Relaxed crystal structures

BiBr (C2/m), relaxed in r2SCAN+D4:
{"group": "C2/m", "cell": {"a": 13.678, "b": 4.24, "c": 20.471, "beta": 107.31}, "sites": [["Bi", "4i", 0.0759, 0, 0.3479], ["Bi", "4i", 0.171, 0, 0.9972], ["Bi", "4i", 0.1734, 0, 0.5028], ["Bi", "4i", 0.2079, 0, 0.1516], ["Br", "4i", 0.1375, 0, 0.8149], ["Br", "4i", 0.2992, 0, 0.6852], ["Br", "4i", 0.4463, 0, 0.3744], ["Br", "4i", 0.4464, 0, 0.8822]]}

BiAlBr4 (P31), relaxed in r2SCAN+D4:
{"group": "P3_1", "cell": {"a": 10.712, "c": 6.279}, "sites": [["Bi", "3a", 0.8554, 0.9196, 0], ["Al", "3a", 0.4155, 0.4083, 0.873], ["Br", "3a", 0.2909, 0.142, -0.1031], ["Br", "3a", 0.2498, 0.4548, 0.0222], ["Br", "3a", 0.6367, 0.5046, 0.0241], ["Br", "3a", 0.4187, 0.4272, 0.5122]]}

Bi2AlI5 (P21/m), relaxed in r2SCAN+D4:
{"group": "P2_1/m", "cell": {"a": 10.66, "b": 4.247, "c": 15.435, "beta": 94.7}, "sites": [["Bi", "2e", 0.0299, 0.25, 0.9355], ["Bi", "2e", 0.7639, 0.25, 0.8443], ["Al", "2e", 0.6583, 0.25, 0.3522], ["I", "2e", 0.3564, 0.25, 0.0416], ["I", "2e", 0.1396, 0.25, 0.2815], ["I", "2e", 0.7075, 0.25, 0.1987], ["I", "2e", 0.8268, 0.25, 0.4716], ["I", "2e", 0.4961, 0.25, 0.6254]]}

LiBi (P4/mmm), relaxed in r2SCAN+D4:
{"group": "P4/mmm", "cell": {"a": 3.32, "c": 4.278}, "sites": [["Bi", "1a", 0, 0, 0], ["Li", "1d", 0.5, 0.5, 0.5]]}

Li5BiI4 (C2/m), relaxed in r2SCAN+D4:
{"group": "C2/m", "cell": {"a": 23.428, "b": 4.202, "c": 11.747, "beta": 110.97}, "sites": [["Bi", "4i", 0.2814, 0, 0.0963], ["I", "4i", 0.5013, 0, 0.2629], ["I", "4i", 0.6936, 0, 0.3593], ["I", "4i", 0.887, 0, 0.4135], ["I", "4i", 0.0901, 0, 0.0594], ["Li", "4i", 0.2876, 0, 0.3746], ["Li", "4i", 0.9015, 0, 0.1757], ["Li", "4i", 0.6809, 0, 0.1087], ["Li", "4i", 0.0992, 0, 0.3194], ["Li", "2b", 0, 0.5, 0], ["Li", "2d", 0, 0.5, 0.5]]}

Li5BiI4 (P21/m), relaxed in r2SCAN+D4:
{"group": "P2_1/m", "cell": {"a": 11.148, "b": 4.512, "c": 12.667, "beta": 91.89}, "sites": [["Bi", "2e", 0.9293, 0.25, 1.0529], ["Li", "2e", 0.041, 0.25, 0.2522], ["Li", "2e", 0.2015, 0.25, 0.0474], ["Li", "2e", 0.2437, 0.25, 0.6784], ["Li", "2e", 0.7521, 0.25, 0.6231], ["Li", "2e", 0.5467, 0.25, 0.2176], ["I", "2e", 0.9997, 0.25, 0.6351], ["I", "2e", 0.3714, 0.25, 0.8754], ["I", "2e", 0.3023, 0.25, 0.255], ["I", "2e", 0.6609, 0.25, 0.4187]]}

La2BiI5 (C2/m), relaxed in r2SCAN+D4:
{"group": "I2/m", "cell": {"a": 20.891, "b": 4.391, "c": 14.02, "beta": 86.28}, "sites": [["Bi", "4i", 0.2318, 0, 0.3224], ["La", "4i", 0.3888, 0, 0.266], ["La", "4i", 0.8702, 0, 0.2627], ["I", "4i", 0.1185, 0, 0.0693], ["I", "4i", 0.0255, 0, 0.359], ["I", "4i", 0.5376, 0, 0.3525], ["I", "4i", 0.6361, 0, 0.0696], ["I", "4i", 0.7145, 0, 0.354]]}

LiLa2BiI6 (Cm), relaxed in r2SCAN+D4:
{"group": "Im", "cell": {"a": 25.58, "b": 4.394, "c": 14.53, "beta": 103.53}, "sites": [["Bi", "2a", 0.9975, 0, 0.0718], ["Bi", "2a", 0.5036, 0, 0.4296], ["La", "2a", 0.1162, 0, 0.0106], ["La", "2a", 0.3827, 0, 0.4714], ["La", "2a", 0.6908, 0, -0.0047], ["La", "2a", 0.9899, 0, 0.4855], ["Li", "2a", 0.7537, 0, 0.4701], ["Li", "2a", 0.3433, 0, 0.9984], ["I", "2a", 0.865, 0, 0.8075], ["I", "2a", 0.6428, 0, 0.672], ["I", "2a", 0.8339, 0, 0.0949], ["I", "2a", 0.6511, 0, 0.3671], ["I", "2a", 0.4411, 0, 0.1155], ["I", "2a", 0.2469, 0, 0.3809], ["I", "2a", 0.4636, 0, 0.8209], ["I", "2a", 0.2148, 0, 0.659], ["I", "2a", 0.5803, 0, 0.0919], ["I", "2a", 0.1, 0, 0.3847], ["I", "2a", 0.2577, 0, 0.0813], ["I", "2a", 0.8433, 0, 0.3918]]}

LiBiAc2I6 (Cm), relaxed in r2SCAN+D4:
{"group": "Im", "cell": {"a": 25.98, "b": 4.532, "c": 14.363, "beta": 103.83}, "sites": [["Bi", "2a", 0.9975, 0, 0.0705], ["Bi", "2a", 0.5034, 0, 0.4272], ["Ac", "2a", 0.1166, 0, 0.0066], ["Ac", "2a", 0.3815, 0, 0.4718], ["Ac", "2a", 0.6865, 0, 0.9847], ["Ac", "2a", 0.9843, 0, 0.4754], ["Li", "2a", 0.7535, 0, 0.4701], ["Li", "2a", 0.341, 0, 0.9904], ["I", "2a", 0.8634, 0, 0.8012], ["I", "2a", 0.6456, 0, 0.6749], ["I", "2a", 0.8292, 0, 0.0946], ["I", "2a", 0.6531, 0, 0.3604], ["I", "2a", 0.4368, 0, 0.1117], ["I", "2a", 0.2456, 0, 0.3723], ["I", "2a", 0.4572, 0, 0.8025], ["I", "2a", 0.2104, 0, 0.6553], ["I", "2a", 0.5759, 0, 0.0856], ["I", "2a", 0.0942, 0, 0.3719], ["I", "2a", 0.2581, 0, 0.0773], ["I", "2a", 0.8406, 0, 0.3868]]}

AcI3 (Cmcm), relaxed in r2SCAN+D4:
{"group": "Cmcm", "cell": {"a": 4.636, "b": 13.99, "c": 10.263}, "sites": [["Ac", "4c", 0, 0.2561, 0.25], ["I", "4c", 0, 0.9238, 0.25], ["I", "8f", 0, 0.6424, 0.0633]]}

LiLa2BiI6 (Cm), relaxed in r2SCAN+D4:
{"group": "Cm", "cell": {"a": 25.921, "b": 4.409, "c": 15.907, "beta": 116.32}, "sites": [["Bi", "2a", 0.0323, 0, 0.0733], ["Bi", "2a", 0.4712, 0, 0.9318], ["La", "2a", 0.0675, 0, 0.8915], ["La", "2a", 0.4263, 0, 0.0946], ["La", "2a", 0.8224, 0, 0.2943], ["La", "2a", 0.1999, 0, 0.4756], ["Li", "2a", 0.7289, 0, 0.8257], ["Li", "2a", 0.5841, 0, 0.616], ["I", "2a", 0.843, 0, 0.9458], ["I", "2a", 0.6544, 0, 0.0224], ["I", "2a", 0.9496, 0, 0.2552], ["I", "2a", 0.5176, 0, 0.7184], ["I", "2a", 0.3063, 0, 0.129], ["I", "2a", 0.4084, 0, 0.4282], ["I", "2a", 0.2226, 0, 0.2717], ["I", "2a", 0.8015, 0, 0.4938], ["I", "2a", 0.616, 0, 0.3336], ["I", "2a", 0.73, 0, 0.6474], ["I", "2a", 0.169, 0, 0.8168], ["I", "2a", 0.0823, 0, 0.5156]]}

LiLa2BiI6 (Cm), relaxed in r2SCAN+D4:
{"group": "Im", "cell": {"a": 25.029, "b": 4.383, "c": 14.43, "beta": 103.57}, "sites": [["Bi", "2a", 0.9958, 0, 0.0718], ["Bi", "2a", 0.5021, 0, 0.4284], ["La", "2a", 0.1185, 0, 0.0137], ["La", "2a", 0.3804, 0, 0.4778], ["La", "2a", 0.6831, 0, 0.998], ["La", "2a", 0.9764, 0, 0.4842], ["Li", "2a", 0.8257, 0, 0.589], ["Li", "2a", 0.2642, 0, 0.8969], ["I", "2a", 0.8608, 0, 0.8097], ["I", "2a", 0.6399, 0, 0.6772], ["I", "2a", 0.8298, 0, 0.1005], ["I", "2a", 0.6578, 0, 0.374], ["I", "2a", 0.4256, 0, 0.1126], ["I", "2a", 0.2421, 0, 0.3862], ["I", "2a", 0.4543, 0, 0.8177], ["I", "2a", 0.2085, 0, 0.6651], ["I", "2a", 0.5698, 0, 0.095], ["I", "2a", 0.092, 0, 0.3868], ["I", "2a", 0.2568, 0, 0.0878], ["I", "2a", 0.8338, 0, 0.3953]]}

LaAcBiI5 (C2/m), relaxed in r2SCAN+D4:
{"group": "I2/m", "cell": {"a": 21.047, "b": 4.483, "c": 13.833, "beta": 86.45}, "sites": [["Bi", "4i", 0.2325, 0, 0.3227], ["La", "4i", 0.3877, 0, 0.265], ["Ac", "4i", 0.8719, 0, 0.2629], ["I", "4i", 0.12, 0, 0.0701], ["I", "4i", 0.0272, 0, 0.3589], ["I", "4i", 0.5344, 0, 0.3568], ["I", "4i", 0.635, 0, 0.0608], ["I", "4i", 0.7148, 0, 0.3582]]}

LaAcBiI5 (C2/m), relaxed in r2SCAN+rVV10:
{"group": "I2/m", "cell": {"a": 21.005, "b": 4.478, "c": 13.602, "beta": 86.6}, "sites": [["Bi", "4i", 0.2329, 0, 0.3242], ["La", "4i", 0.3877, 0, 0.2627], ["Ac", "4i", 0.8718, 0, 0.2628], ["I", "4i", 0.1194, 0, 0.0693], ["I", "4i", 0.0263, 0, 0.3604], ["I", "4i", 0.5343, 0, 0.3573], ["I", "4i", 0.6354, 0, 0.0569], ["I", "4i", 0.7152, 0, 0.3598]]}
